Relaxed structures: P31c Ge3N4(10-10) on I41/a CaZnF4(101)

2 cells of Ge3N4(10-10) on 3 of CaZnF4(101), with [1-213] along [1-3-1]; the film is strained by +2.0% and −4.2% in the plane and +1.0% along its normal. The learned potential PET-MAD placed the film on the substrate, for up to three pairs of terminations. DFT then relaxed up to 6 Å on each side of the interface, with the rest of the substrate held and the rest of the film rigid, and the same atoms of each slab alone.

The interface (24 Ca, 96 F, 72 Ge, 96 N and 24 Zn atoms), relaxed in r2SCAN+rVV10:
312
Lattice="7.8591 6.0564 0 -7.8591 6.0564 0 0 0 53.76" pbc="T T F"
F -7.085 6.352 6.745
F -1.846 6.352 6.745
F 3.394 6.352 6.745
Zn -0.205 1.697 7.543
Zn -2.825 7.754 7.543
Zn 2.415 7.754 7.543
F -1.553 3.233 7.593
F 3.686 3.233 7.593
F 1.067 9.29 7.593
F 0.918 3.272 7.811
F -1.702 9.328 7.811
F 3.538 9.328 7.811
Ca -5.749 5.13 8.144
Ca -0.509 5.13 8.144
Ca 4.73 5.13 8.144
F -4.412 6.885 8.272
F 0.827 6.885 8.272
F 6.066 6.885 8.272
F 0.854 0.863 9.303
F -1.766 6.92 9.303
F 3.474 6.92 9.303
Ca -2.857 2.659 9.395
Ca 2.382 2.659 9.395
Ca -0.238 8.715 9.395
F -4.115 4.817 9.967
F 1.125 4.817 9.967
F -1.495 10.873 9.967
F -1.45 4.351 10.192
F 3.789 4.351 10.192
F 1.17 10.407 10.192
Zn -2.894 6.124 10.726
Zn 2.346 6.124 10.726
Zn 7.585 6.124 10.726
F -1.461 1.614 10.933
F -4.08 7.67 10.933
F 1.159 7.67 10.933
F 1.252 2.659 11.392
F -1.368 8.715 11.392
F 3.871 8.715 11.392
Zn -0.093 4.036 11.639
Zn 5.147 4.036 11.639
Zn 2.527 10.092 11.639
F -6.904 6.13 12.218
F -1.665 6.13 12.218
F 3.575 6.13 12.218
F -4.285 5.469 12.535
F 0.955 5.469 12.535
F 6.194 5.469 12.535
Ca -5.239 7.58 12.932
Ca 0 7.58 12.932
Ca 5.239 7.58 12.932
F -1.348 3.498 13.044
F 3.891 3.498 13.044
F 1.271 9.555 13.044
F -3.891 3.144 14.001
F 1.348 3.144 14.001
F -1.271 9.2 14.001
Ca -2.62 5.118 14.113
Ca 2.62 5.118 14.113
Ca 0 11.175 14.113
F -0.955 1.173 14.51
F -3.575 7.23 14.51
F 1.665 7.23 14.51
F -6.194 6.569 14.827
F -0.955 6.568 14.827
F 4.285 6.569 14.827
Zn 0 2.657 15.294
Zn -2.62 8.713 15.294
Zn 2.62 8.713 15.294
F -1.348 3.97 15.723
F 3.891 3.97 15.723
F 1.271 10.026 15.723
F -3.891 4.938 16.046
F 1.348 4.938 16.046
F -1.271 10.995 16.046
Zn -5.239 6.252 16.475
Zn 0 6.252 16.475
Zn 5.239 6.252 16.475
F 0.955 2.34 16.942
F -1.665 8.396 16.942
F 3.575 8.396 16.942
F -1.665 1.679 17.259
F -4.285 7.735 17.259
F 0.955 7.735 17.259
Ca -2.62 3.79 17.656
Ca 2.62 3.79 17.656
Ca 0 9.846 17.656
F -6.588 5.764 17.768
F -1.348 5.764 17.768
F 3.891 5.764 17.768
F -3.891 5.41 18.725
F 1.348 5.41 18.725
F 6.588 5.41 18.725
Ca 0 1.328 18.837
Ca -2.62 7.385 18.837
Ca 2.62 7.385 18.837
F -0.955 3.44 19.234
F 4.285 3.44 19.234
F 1.665 9.496 19.234
F -3.575 2.778 19.551
F 1.665 2.778 19.551
F -0.955 8.835 19.551
Zn -0.085 5.026 19.91
Zn -5.258 4.942 20.012
Zn 5.289 4.903 20.016
F -6.738 6.1 20.453
F -1.467 6.207 20.464
F 3.871 6.156 20.478
F -1.317 1.058 20.627
F 1.213 7.149 20.79
F -3.951 7.301 20.779
Zn 2.544 2.517 21.201
Zn 5.086 8.16 21.232
Zn -0.045 8.552 21.234
F 0.872 4.576 21.58
F -1.713 10.711 21.726
F -2.258 3.932 21.806
F -4.66 4.959 21.84
F 3.482 3.876 22.155
F 3.427 8.043 22.177
F 1.11 1.939 22.329
F 0.884 9.869 22.252
Ca 2.556 5.997 22.41
Ca -2.814 6.177 22.414
F -1.524 8.095 22.374
Ca -0.02 12.045 22.557
Ca -0.491 3.39 22.929
F -1.579 1.512 23.058
F -0.976 5.559 23.606
Ca 2.901 9.605 23.64
Ca -2.604 9.745 23.647
F 1.429 7.128 24.007
F 4.09 5.61 24.109
F -3.542 7.78 24.092
F -3.618 5.238 24.361
F -0.959 11.002 24.468
F -6.578 6.989 24.744
F 0.55 3.669 24.809
Zn -0.247 6.743 24.907
F 4.288 8.482 24.858
F -0.869 8.582 24.9
F 1.28 10.087 24.98
Zn -3.553 6.677 25.74
Zn 4.342 6.796 25.704
Ge -0.149 9.951 26.107
Ge -0.005 3.863 26.482
Ge -6.543 6.85 26.515
N 0.107 5.708 26.605
N 0.179 11.601 26.894
N 2.991 6.265 26.976
N -4.907 6.48 27.047
N -1.885 10.096 27.015
N -1.751 4.015 27.084
N -2.236 7.171 27.141
N 0.706 8.608 27.128
N 0.765 2.439 27.207
Ge 1.38 6.899 27.187
N 5.422 7.065 27.46
Ge -1.443 5.736 27.779
Ge 6.494 5.651 27.805
Ge -2.248 8.7 28.137
Ge -2.196 2.652 28.241
Ge 3.647 6.83 28.601
Ge -4.556 6.891 28.779
Ge 0.711 8.783 28.955
Ge 0.783 2.576 29.057
N -3.811 8.577 29.089
N 4.056 8.609 29.097
N 1.586 7.09 29.152
N 1.589 4.138 29.531
N -0.912 5.702 29.53
N -0.992 8.7 29.517
N -0.936 2.643 29.568
N 6.939 5.689 29.576
N -6.181 7.16 29.605
N 1.584 10.2 29.611
N -3.727 5.494 29.709
N 4.097 5.504 29.807
Ge -4.555 3.872 30.119
Ge 3.304 3.86 30.112
Ge 0.805 5.69 30.119
Ge -7.079 5.69 30.156
Ge -2.245 5.71 30.759
Ge 5.619 5.701 30.786
Ge -1.292 2.661 31.33
Ge -1.295 8.721 31.299
N -2.144 4.192 31.808
N -2.206 7.203 31.813
N 5.653 7.203 31.813
N -2.144 10.249 31.808
N 3.021 3.531 31.924
N 3.021 9.587 31.924
N -7.057 5.585 31.978
N 0.802 5.585 31.978
N 0.247 2.531 32.302
N 0.247 8.587 32.302
Ge 1.376 3.942 32.607
Ge 1.376 9.998 32.607
Ge -3.461 3.941 33.063
Ge 4.399 3.941 33.063
Ge 0.468 0.911 33.155
Ge 0.468 6.968 33.155
Ge -2.554 6.97 33.61
Ge 5.306 6.97 33.61
N -3.683 5.56 33.914
N 4.176 5.56 33.914
N -3.125 2.558 34.238
N -3.125 8.614 34.238
N -0.908 6.558 34.293
N 6.951 6.558 34.293
N 1.725 4.175 34.403
N -6.072 7.223 34.408
N 1.788 7.223 34.408
N 1.725 10.232 34.403
Ge -5.212 5.694 34.907
Ge 2.647 5.694 34.907
Ge 1.665 2.683 35.455
Ge 1.665 8.74 35.455
Ge -0.672 0.853 36.084
Ge -3.179 2.673 36.076
Ge -0.672 6.909 36.084
Ge -3.179 8.73 36.076
N 0.112 2.501 36.382
N 0.112 8.557 36.382
N 2.984 2.671 36.695
N -2.364 4.167 36.714
N -4.877 5.7 36.697
N 2.983 5.7 36.697
N -2.365 7.194 36.679
N 5.494 7.194 36.679
N 2.984 8.727 36.695
N -2.364 10.223 36.714
N 0.112 5.53 37.014
N 0.112 11.587 37.014
Ge -0.671 3.881 37.311
Ge -3.181 5.701 37.316
Ge 4.678 5.701 37.316
Ge -0.671 9.937 37.311
Ge -6.192 5.71 37.94
Ge 1.667 5.71 37.94
Ge 2.647 2.664 38.486
Ge 2.647 8.721 38.486
N 1.786 4.192 38.984
N -6.136 7.203 38.989
N 1.724 7.203 38.989
N 1.786 10.249 38.984
N -0.908 3.531 39.101
N -0.908 9.587 39.101
N -3.128 5.585 39.154
N 4.731 5.585 39.154
N -3.682 8.587 39.478
N 4.177 8.587 39.478
Ge -2.554 3.942 39.784
Ge -2.554 9.998 39.784
Ge 0.469 3.941 40.239
Ge 0.469 9.997 40.239
Ge -3.462 6.968 40.331
Ge 4.398 6.968 40.331
Ge -6.483 6.97 40.786
Ge 1.376 6.97 40.786
N 0.246 5.56 41.09
N 0.246 11.617 41.09
N 0.805 2.558 41.415
N 0.805 8.614 41.415
N -4.838 6.558 41.469
N 3.022 6.558 41.469
N -2.205 4.175 41.579
N -2.142 7.223 41.584
N 5.717 7.223 41.584
N -2.205 10.232 41.579
Ge -1.299 5.695 42.049
Ge 6.561 5.695 42.049
Ge -2.272 2.675 42.634
Ge -2.272 8.731 42.634
Ge 0.758 2.643 43.27
Ge -4.587 6.894 43.283
Ge 3.272 6.894 43.283
Ge 0.758 8.699 43.27
N -3.793 8.526 43.614
N 4.066 8.526 43.614
N -0.967 5.658 43.806
N 6.892 5.658 43.806
N -6.312 7.137 43.804
N 1.547 7.137 43.804
N -0.945 2.591 43.852
N -0.945 8.648 43.852
N 1.542 3.997 44.259
N -3.895 5.539 44.269
N 3.964 5.539 44.269
N 1.542 10.053 44.259
Ge -7.129 5.649 44.366
Ge 0.73 5.649 44.366
Ge -4.209 3.748 44.942
Ge 3.651 3.748 44.942
Ge -2.28 5.658 45.072
Ge 5.579 5.658 45.072
Ge -1.482 2.657 45.62
Ge -1.482 8.714 45.62
N -2.513 4.054 45.854
N -2.513 10.11 45.854
Ge 1.344 3.691 46.304
N 0.697 5.479 46.263
N -1.913 7 46.258
N 5.946 7 46.258
Ge 1.344 9.747 46.304
N 0.697 11.535 46.263
N 2.955 3.123 46.502
N 2.955 9.18 46.502
N -0.019 2.605 46.798
N -0.019 8.662 46.798
Ge -0.231 0.782 46.995
Ge -0.231 6.838 46.995

The strained slab of P31c Ge3N4(10-10) alone (72 Ge and 96 N atoms), relaxed in r2SCAN+rVV10:
168
Lattice="7.8591 6.0564 0 -7.8591 6.0564 0 0 0 34.56" pbc="T T F"
Ge -0.184 3.837 7.203
Ge -0.191 9.886 7.185
N -0.011 5.631 7.255
N -0.012 11.683 7.258
N -4.883 6.133 7.528
N 2.974 6.134 7.527
Ge -6.49 6.696 7.737
Ge 1.369 6.705 7.738
N 0.743 2.449 7.765
N -1.891 3.988 7.799
N 0.737 8.509 7.771
N -1.894 10.044 7.8
N -2.517 7.11 8.153
N 5.341 7.109 8.155
Ge -1.491 5.724 8.422
Ge 6.367 5.721 8.422
Ge -2.287 2.636 8.975
Ge -2.29 8.694 8.973
Ge -4.208 6.778 9.09
Ge 3.65 6.776 9.09
Ge 0.745 2.604 9.681
Ge 0.742 8.665 9.681
N -6.316 7.007 9.766
N 1.542 7.012 9.767
N -3.897 8.565 9.78
N 3.965 8.563 9.778
N -0.958 2.643 10.229
N 1.551 4.105 10.231
N -0.945 5.649 10.182
N 6.914 5.649 10.183
N -0.962 8.7 10.228
N 1.555 10.162 10.233
N -3.778 5.491 10.404
N 4.079 5.491 10.406
Ge -4.579 3.866 10.764
Ge 3.277 3.867 10.764
Ge -7.102 5.663 10.772
Ge 0.758 5.665 10.771
Ge -2.273 5.708 11.406
Ge 5.585 5.708 11.406
Ge -1.299 2.671 11.989
Ge -1.299 8.727 11.989
N -2.145 4.199 12.455
N -2.208 7.209 12.46
N 5.651 7.209 12.46
N -2.145 10.255 12.455
N 3.02 3.537 12.572
N -7.059 5.592 12.625
N 0.8 5.592 12.625
N 3.02 9.593 12.572
N 0.245 2.537 12.949
N 0.245 8.593 12.949
Ge 1.374 3.948 13.255
Ge 1.374 10.004 13.255
Ge -3.462 3.947 13.71
Ge 4.397 3.947 13.71
Ge 0.466 0.917 13.802
Ge 0.466 6.974 13.802
Ge -2.555 6.976 14.257
Ge 5.304 6.976 14.257
N -3.685 5.566 14.561
N 4.174 5.566 14.561
N -3.126 2.564 14.886
N -0.91 6.564 14.94
N 6.95 6.564 14.94
N -3.126 8.621 14.886
N 1.723 4.182 15.051
N -6.073 7.229 15.055
N 1.786 7.229 15.055
N 1.723 10.238 15.051
Ge -5.214 5.7 15.554
Ge 2.646 5.7 15.554
Ge 1.663 2.69 16.102
Ge 1.663 8.746 16.102
Ge -0.674 0.859 16.731
Ge -3.181 2.679 16.724
Ge -0.674 6.915 16.731
Ge -3.181 8.736 16.724
N 0.11 2.507 17.029
N 0.11 8.563 17.029
N 2.982 2.677 17.343
N -4.878 5.706 17.345
N 2.981 5.706 17.345
N -2.367 7.2 17.326
N 5.492 7.2 17.326
N 2.982 8.734 17.343
N -2.366 4.173 17.361
N -2.366 10.229 17.361
N 0.11 5.536 17.661
N 0.11 11.593 17.661
Ge -0.673 3.887 17.958
Ge -3.183 5.707 17.964
Ge 4.677 5.707 17.964
Ge -0.673 9.943 17.958
Ge -6.194 5.716 18.587
Ge 1.665 5.716 18.587
Ge 2.646 2.671 19.133
Ge 2.646 8.727 19.133
N 1.784 4.199 19.631
N -6.137 7.209 19.637
N 1.722 7.209 19.637
N 1.784 10.255 19.631
N -0.91 3.537 19.748
N -0.91 9.593 19.748
N -3.13 5.592 19.802
N 4.73 5.592 19.802
N -3.684 8.593 20.126
N 4.175 8.593 20.126
Ge -2.555 3.948 20.431
Ge -2.555 10.004 20.431
Ge 0.467 3.947 20.887
Ge 0.467 10.003 20.887
Ge -3.463 6.974 20.978
Ge 4.396 6.974 20.978
Ge -6.485 6.976 21.433
Ge 1.374 6.976 21.433
N 0.244 5.566 21.738
N 0.244 11.623 21.738
N 0.803 2.564 22.062
N -4.839 6.564 22.116
N 3.02 6.564 22.116
N 0.803 8.621 22.062
N -2.206 4.182 22.227
N -2.144 7.229 22.232
N 5.715 7.229 22.232
N -2.206 10.238 22.227
Ge -1.3 5.701 22.696
Ge 6.559 5.701 22.696
Ge -2.274 2.681 23.282
Ge -2.274 8.737 23.282
Ge 0.757 2.649 23.918
Ge -4.589 6.901 23.93
Ge 3.271 6.901 23.93
Ge 0.757 8.706 23.918
N -3.795 8.532 24.261
N 4.065 8.532 24.261
N -0.946 2.598 24.5
N -0.969 5.665 24.454
N 6.891 5.665 24.454
N -6.314 7.143 24.452
N 1.545 7.143 24.452
N -0.946 8.654 24.5
N 1.54 4.003 24.907
N -3.897 5.546 24.916
N 3.962 5.546 24.916
N 1.54 10.06 24.907
Ge -7.131 5.655 25.014
Ge 0.729 5.655 25.014
Ge -4.21 3.754 25.589
Ge 3.649 3.754 25.589
Ge -2.282 5.664 25.719
Ge 5.577 5.664 25.719
Ge -1.484 2.664 26.268
Ge -1.484 8.72 26.268
N -2.515 4.06 26.501
N -2.515 10.116 26.501
N 0.696 5.485 26.91
N -1.915 7.006 26.906
N 5.944 7.006 26.906
N 0.696 11.541 26.91
Ge 1.342 3.697 26.951
Ge 1.342 9.754 26.951
N 2.953 3.129 27.149
N 2.953 9.186 27.149
N -0.021 2.611 27.446
N -0.021 8.668 27.446
Ge -0.233 0.788 27.642
Ge -0.233 6.845 27.642

The interface (24 Ca, 96 F, 72 Ge, 96 N and 24 Zn atoms), relaxed in r2SCAN+rVV10:
312
Lattice="7.8591 6.0564 0 -7.8591 6.0564 0 0 0 53.76" pbc="T T F"
F -1.875 4.997 6.814
F 3.365 4.997 6.814
F 0.745 11.053 6.814
Ca -5.676 6.578 7.36
Ca -0.437 6.578 7.36
Ca 4.803 6.578 7.36
F 1.181 2.566 7.549
F -1.439 8.622 7.549
F 3.8 8.622 7.549
F -1.494 2.09 7.744
F -4.114 8.147 7.744
F 1.126 8.147 7.744
Zn -2.777 3.927 8.142
Zn 2.463 3.927 8.142
Zn -0.157 9.983 8.142
F -4.267 5.258 8.452
F 0.973 5.258 8.452
F 6.212 5.258 8.452
Zn -0.189 2.015 9.198
F -6.782 6.523 9.205
F -1.543 6.523 9.205
F 3.697 6.523 9.205
Zn -2.809 8.072 9.198
Zn 2.431 8.072 9.198
F -1.67 3.847 9.755
F 3.569 3.847 9.755
F 0.949 9.904 9.755
F 0.923 3.213 10.242
F -1.697 9.269 10.242
F 3.543 9.269 10.242
F -1.407 1.248 10.548
F -4.027 7.304 10.548
F 1.213 7.304 10.548
Ca -5.267 5.331 10.618
Ca -0.027 5.331 10.618
Ca 5.212 5.331 10.618
Ca -2.622 2.838 11.765
Ca 2.617 2.838 11.765
F -6.406 6.911 11.797
F -1.166 6.911 11.797
F 4.073 6.911 11.797
Ca -0.003 8.894 11.765
F -3.575 4.963 12.158
F 1.665 4.963 12.158
F -0.955 11.02 12.158
F -0.955 4.302 12.476
F 4.285 4.302 12.476
F 1.665 10.358 12.476
Zn 0 0.39 12.942
Zn -2.62 6.447 12.942
Zn 2.62 6.447 12.942
F -1.348 1.704 13.371
F -3.968 7.76 13.371
F 1.271 7.76 13.371
F 1.348 2.672 13.694
F -1.271 8.729 13.694
F 3.968 8.729 13.694
Zn 0 3.985 14.123
Zn -2.62 10.042 14.123
Zn 2.62 10.042 14.123
F -6.904 6.13 14.59
F -1.665 6.13 14.59
F 3.575 6.13 14.59
F -4.285 5.469 14.907
F 0.955 5.469 14.907
F 6.194 5.469 14.907
Ca -5.239 7.58 15.304
Ca 0 7.58 15.304
Ca 5.239 7.58 15.304
F -1.348 3.498 15.416
F 3.891 3.498 15.416
F 1.271 9.555 15.416
F -3.891 3.144 16.373
F 1.348 3.144 16.373
F -1.271 9.2 16.373
Ca -2.62 5.118 16.485
Ca 2.62 5.118 16.485
Ca 0 11.175 16.485
F -0.955 1.173 16.882
F -3.575 7.23 16.882
F 1.665 7.23 16.882
F -6.194 6.569 17.2
F -0.955 6.568 17.2
F 4.285 6.569 17.2
Zn 0 2.657 17.666
Zn -2.62 8.713 17.666
Zn 2.62 8.713 17.666
F -1.348 3.97 18.095
F 3.891 3.97 18.095
F 1.271 10.026 18.095
F -3.891 4.938 18.418
F 1.348 4.938 18.418
F -1.271 10.995 18.418
Zn -5.239 6.252 18.847
Zn 0 6.252 18.847
Zn 5.239 6.252 18.847
F 0.955 2.34 19.314
F -1.665 8.396 19.314
F 3.575 8.396 19.314
F -1.665 1.679 19.631
F -4.285 7.735 19.631
F 0.955 7.735 19.631
F 3.747 5.758 19.894
Ca -2.631 3.773 20.026
Ca 2.598 3.804 20.031
F -6.703 5.773 19.985
Ca -0.005 9.866 19.965
F -1.424 5.76 20.062
F 1.31 5.445 21.075
F 6.587 5.48 21.099
Ca 2.642 7.349 21.121
Ca 0.044 1.339 21.194
Ca -2.5 7.239 21.357
F -3.76 5.204 21.49
F -0.955 3.451 21.564
F 1.648 9.511 21.571
F 4.139 3.19 21.751
F 4.401 8.612 21.887
F -1.069 9.114 21.987
F 1.53 3.06 22.171
Zn 5.408 4.592 22.323
F 3.895 5.863 22.324
F -5.899 6.609 22.266
Zn 0.163 4.781 22.533
Zn -5.283 4.813 22.688
F -0.725 6.583 22.706
Zn -5.033 8.123 23.248
F -0.833 1.334 23.313
F 1.951 7.673 23.336
Zn -2.264 2.704 23.374
Zn 0.363 8.787 23.357
F -3.395 7.17 23.467
F 0.871 10.664 23.815
F -1.415 4.296 23.985
F 1.16 5.207 24.148
F 5.462 5.004 24.193
F -4.357 3.8 24.332
Ca 3.233 6.106 24.333
F 3.369 3.515 24.628
F -6.012 7.171 24.793
F 4.727 7.755 24.782
F -0.657 8.384 24.864
Ca -0.997 6.239 25.149
Ca 7.087 6.124 25.233
Ge -4.161 3.626 26.174
Ge 3.647 3.628 26.422
N -4.385 5.434 26.516
Ge -5.681 6.679 26.545
N 3.424 5.435 26.655
N 0.505 6.064 26.886
N -2.492 3.815 27.005
N -7.241 6.103 27.029
N 2.737 8.387 27.021
N -2.497 9.875 27.061
N 2.777 2.256 27.151
Ge 2.128 6.585 27.2
N 5.971 6.885 27.294
N -1.931 6.865 27.441
Ge -3.018 5.479 27.757
Ge 4.966 5.53 27.775
Ge -2.092 2.407 28.146
Ge -2.154 8.507 28.235
Ge -0.229 6.607 28.463
Ge 0.117 0.608 28.671
Ge 2.775 8.577 28.906
N -0.519 2.343 29.049
Ge 2.695 2.392 29.021
N 1.952 6.893 29.101
N -0.55 8.378 29.068
N 1.902 3.954 29.494
N -3.495 5.481 29.511
N 4.419 5.48 29.513
N -6.071 6.968 29.517
N -3.444 8.503 29.53
N 4.475 8.523 29.473
N 1.902 10.002 29.537
N -0.637 5.301 29.723
N -0.618 11.34 29.708
Ge 0.191 3.682 30.071
Ge -5.194 5.51 30.112
Ge 2.707 5.489 30.082
Ge 0.188 9.711 30.071
Ge -2.15 5.501 30.724
Ge 5.75 5.504 30.727
Ge -3.086 2.462 31.26
Ge -3.088 8.52 31.291
N -2.237 3.991 31.761
N -2.175 7.002 31.767
N 5.684 7.002 31.767
N -2.237 10.048 31.761
N 0.457 3.33 31.878
N -5.183 5.384 31.932
N 2.676 5.384 31.932
N 0.457 9.386 31.878
N -4.628 8.386 32.256
N 3.231 8.386 32.256
Ge 2.102 3.741 32.561
Ge 2.102 9.797 32.561
Ge -0.92 3.74 33.017
Ge -0.92 9.796 33.017
Ge -4.849 6.766 33.109
Ge 3.01 6.766 33.109
Ge -1.827 6.769 33.564
Ge 6.032 6.769 33.564
N -0.698 5.359 33.868
N -0.698 11.416 33.868
N -1.256 2.357 34.192
N -3.473 6.357 34.246
N 4.386 6.357 34.246
N -1.256 8.414 34.192
N 1.753 3.974 34.357
N -6.169 7.022 34.362
N 1.69 7.022 34.362
N 1.753 10.031 34.357
Ge -7.028 5.493 34.861
Ge 0.831 5.493 34.861
Ge 1.814 2.482 35.408
Ge 1.814 8.539 35.408
Ge -1.202 2.472 36.03
Ge -3.709 6.708 36.038
Ge 4.15 6.708 36.038
Ge -1.202 8.529 36.03
N -4.493 8.356 36.336
N 3.366 8.356 36.336
N 0.494 2.47 36.649
N -2.016 6.993 36.633
N 5.843 6.993 36.633
N 0.494 8.527 36.649
N -2.017 3.966 36.667
N 0.495 5.499 36.651
N -2.017 10.022 36.667
N 0.495 11.555 36.651
N -4.493 5.329 36.968
N 3.366 5.329 36.968
Ge -3.71 3.68 37.265
Ge 4.149 3.68 37.265
Ge -1.2 5.5 37.27
Ge 6.659 5.5 37.27
Ge -6.048 5.509 37.893
Ge 1.811 5.509 37.893
Ge 0.831 2.463 38.44
Ge 0.831 8.52 38.44
N 1.692 3.991 38.938
N -6.105 7.002 38.943
N 1.755 7.002 38.943
N 1.692 10.048 38.938
N -3.473 3.33 39.055
N -1.253 5.384 39.108
N 6.606 5.384 39.108
N -3.473 9.386 39.055
N -0.699 2.33 39.432
N -0.699 8.386 39.432
Ge -1.827 3.741 39.737
Ge -1.827 9.797 39.737
Ge -4.85 3.74 40.193
Ge 3.009 3.74 40.193
Ge -0.919 0.71 40.285
Ge -0.919 6.766 40.285
Ge -5.757 6.769 40.74
Ge 2.102 6.769 40.74
N -4.627 5.359 41.044
N 3.232 5.359 41.044
N 2.673 2.357 41.368
N -7.403 6.357 41.423
N 0.457 6.357 41.423
N 2.673 8.413 41.368
N -2.176 3.974 41.533
N -2.239 7.022 41.538
N 5.62 7.022 41.538
N -2.176 10.031 41.533
Ge -3.083 5.494 42.003
Ge 4.777 5.494 42.003
Ge -2.109 2.474 42.588
Ge -2.109 8.53 42.588
Ge 0.206 0.637 43.236
Ge 2.72 2.442 43.224
Ge 0.206 6.693 43.236
Ge 2.72 8.498 43.224
N -0.588 2.268 43.568
N -0.588 8.325 43.568
N -3.414 5.457 43.76
N 4.445 5.457 43.76
N -5.928 6.936 43.758
N 1.931 6.936 43.758
N -3.436 8.447 43.806
N 4.423 8.447 43.806
N 1.936 3.796 44.213
N -0.486 5.338 44.222
N 1.936 9.852 44.213
N -0.486 11.395 44.222
Ge -5.111 5.447 44.32
Ge 2.748 5.447 44.32
Ge -0.172 3.547 44.896
Ge -0.172 9.603 44.896
Ge -2.101 5.457 45.026
Ge 5.759 5.457 45.026
Ge -2.899 2.456 45.574
Ge -2.899 8.513 45.574
N -1.868 3.853 45.807
N -1.868 9.909 45.807
N -5.078 5.278 46.217
N 2.781 5.278 46.217
N -2.468 6.799 46.212
N 5.391 6.799 46.212
Ge 2.134 3.49 46.258
Ge 2.134 9.546 46.258
N 0.523 2.922 46.455
N 0.523 8.979 46.455
N -4.362 8.46 46.752
N 3.497 8.46 46.752
Ge -4.15 6.638 46.949
Ge 3.709 6.638 46.949
